Relaxed crystal structures

CuIr2O5 (P63/mmc), relaxed in r2SCAN:
{"group": "P6_3/mmc", "cell": {"a": 3.177, "c": 20.531}, "sites": [["Cu", "2c", "1/3", "2/3", 0.25], ["Ir", "4e", 0, 0, 0.1011], ["O", "2b", 0, 0, 0.25], ["O", "4f", "1/3", "2/3", 0.1457], ["O", "4f", "1/3", "2/3", 0.5606]]}

CuIr2O5 (C2/c), relaxed in r2SCAN:
{"group": "C2/c", "cell": {"a": 9.466, "b": 5.325, "c": 7.366, "beta": 110.85}, "sites": [["Cu", "4a", 0, 0, 0], ["Ir", "8f", 0.1207, 0.4966, 0.2158], ["O", "4e", 0, 0.7988, 0.25], ["O", "8f", 0.0928, 0.3525, 0.4548], ["O", "8f", 0.1875, 0.1563, 0.1594]]}

CuIr2O5 (Cmmm), relaxed in r2SCAN:
{"group": "Cmmm", "cell": {"a": 18.613, "b": 6.359, "c": 3.116}, "sites": [["Cu", "2d", 0, 0, 0.5], ["Cu", "2b", 0.5, 0, 0], ["Ir", "4g", 0.1644, 0, 0], ["Ir", "4h", 0.3366, 0, 0.5], ["O", "4g", 0.0623, 0, 0], ["O", "4g", 0.4034, 0, 0], ["O", "4g", 0.2708, 0, 0], ["O", "8q", 0.165, 0.1929, 0.5]]}

CuIr2O5 (P2/m), no spin, relaxed in r2SCAN:
{"group": "P2/m", "cell": {"a": 8.901, "b": 3.151, "c": 6.27, "beta": 93.26}, "sites": [["Cu", "1a", 0, 0, 0], ["Cu", "1c", 0, 0, 0.5], ["Ir", "2m", 0.3231, 0, 0.246], ["Ir", "2n", 0.3157, 0.5, 0.743], ["O", "2m", 0.1078, 0, 0.2543], ["O", "2m", 0.172, 0, 0.7275], ["O", "2m", 0.4534, 0, 0.7607], ["O", "2n", 0.3315, 0.5, 0.4372], ["O", "2n", 0.314, 0.5, 0.0527]]}

CuIr2O5 (P21), relaxed in r2SCAN:
{"group": "P2_1", "cell": {"a": 3.153, "b": 4.613, "c": 11.709, "beta": 94.85}, "sites": [["Cu", "2a", 0.1271, 0, 0.0393], ["Ir", "2a", 0.221, 0.9814, 0.4054], ["Ir", "2a", 0.3353, 0.9806, 0.783], ["O", "2a", 0.1395, 0.6727, 0.145], ["O", "2a", 0.1875, 0.2826, 0.2873], ["O", "2a", 0.2567, 0.6747, 0.5227], ["O", "2a", 0.3013, 0.2848, 0.6645], ["O", "2a", 0.3493, 0.7303, 0.9188]]}

CuIr2O5 (Pmma), relaxed in r2SCAN:
{"group": "Pmma", "cell": {"a": 6.272, "b": 3.14, "c": 26.634}, "sites": [["Cu", "2f", 0.25, 0.5, 0.9962], ["Cu", "4i", 0.0017, 0, 0.0917], ["Ir", "2e", 0.25, 0, 0.2018], ["Ir", "2f", 0.75, 0.5, 0.1983], ["Ir", "2f", 0.25, 0.5, 0.3217], ["Ir", "2e", 0.75, 0, 0.3193], ["Ir", "2e", 0.25, 0, 0.4408], ["Ir", "2f", 0.75, 0.5, 0.4395], ["O", "2e", 0.25, 0, 0.0415], ["O", "2e", 0.75, 0, 0.0511], ["O", "2e", 0.25, 0, 0.1303], ["O", "2e", 0.75, 0, 0.1486], ["O", "4j", 0.0579, 0.5, 0.2013], ["O", "2e", 0.75, 0, 0.2452], ["O", "2e", 0.25, 0, 0.2764], ["O", "2e", 0.25, 0, 0.3673], ["O", "4j", 0.5584, 0.5, 0.3201], ["O", "2e", 0.75, 0, 0.3934], ["O", "2e", 0.75, 0, 0.4855], ["O", "4j", 0.0585, 0.5, 0.4404]]}

CuIr2O5 (Pc), relaxed in r2SCAN:
{"group": "Pn", "cell": {"a": 3.173, "b": 57.164, "c": 4.608, "beta": 90.13}, "sites": [["Cu", "2a", 0.14, 0.4052, 0.605], ["Cu", "2a", 0.5797, 0.4095, 0.1237], ["Cu", "2a", 0.1406, 0.4537, 0.0632], ["Cu", "2a", 0.648, 0.4534, 0.5685], ["Cu", "2a", 0.1245, 0.5, 0.5523], ["Ir", "2a", 0.3014, 0.0191, 0.5825], ["Ir", "2a", 0.8014, 0.0574, 0.0825], ["Ir", "2a", 0.3014, 0.0957, 0.5825], ["Ir", "2a", 0.8015, 0.134, 0.0825], ["Ir", "2a", 0.3015, 0.1722, 0.5824], ["Ir", "2a", 0.8014, 0.2105, 0.0825], ["Ir", "2a", 0.3014, 0.2488, 0.5824], ["Ir", "2a", 0.8012, 0.287, 0.0829], ["Ir", "2a", 0.2996, 0.3253, 0.5817], ["Ir", "2a", 0.7991, 0.3633, 0.0889], ["O", "2a", 0.8011, 0.0041, 0.3958], ["O", "2a", 0.8018, 0.0342, 0.7693], ["O", "2a", 0.3018, 0.0424, 0.2692], ["O", "2a", 0.3011, 0.0724, 0.8958], ["O", "2a", 0.8011, 0.0807, 0.3958], ["O", "2a", 0.8018, 0.1107, 0.7693], ["O", "2a", 0.3018, 0.1189, 0.2693], ["O", "2a", 0.3011, 0.149, 0.8957], ["O", "2a", 0.8011, 0.1572, 0.3957], ["O", "2a", 0.8018, 0.1872, 0.769], ["O", "2a", 0.3018, 0.1955, 0.2691], ["O", "2a", 0.3011, 0.2255, 0.8959], ["O", "2a", 0.801, 0.2337, 0.3962], ["O", "2a", 0.8018, 0.2639, 0.7684], ["O", "2a", 0.3016, 0.2719, 0.2686], ["O", "2a", 0.301, 0.3022, 0.8975], ["O", "2a", 0.7999, 0.31, 0.3992], ["O", "2a", 0.8012, 0.3408, 0.764], ["O", "2a", 0.2977, 0.3476, 0.2623], ["O", "2a", 0.288, 0.3817, 0.9217], ["O", "2a", 0.7498, 0.3868, 0.3969], ["O", "2a", 0.9366, 0.4308, 0.3349], ["O", "2a", 0.409, 0.4299, 0.8255], ["O", "2a", 0.8704, 0.4768, 0.3038], ["O", "2a", 0.3724, 0.4767, 0.803]]}

CuIr2O5 (P2/m), relaxed in r2SCAN:
{"group": "P2/m", "cell": {"a": 6.29, "b": 3.13, "c": 8.94, "beta": 99.12}, "sites": [["Cu", "1a", 0, 0, 0], ["Cu", "1e", 0.5, 0.5, 0], ["Ir", "2m", 0.2873, 0, 0.6868], ["Ir", "2n", 0.2131, 0.5, 0.3238], ["O", "2m", 0.1797, 0, 0.1839], ["O", "2m", 0.2499, 0, 0.4621], ["O", "2m", 0.3195, 0, 0.9103], ["O", "2n", 0.0938, 0.5, 0.6776], ["O", "2n", 0.4814, 0.5, 0.6893]]}
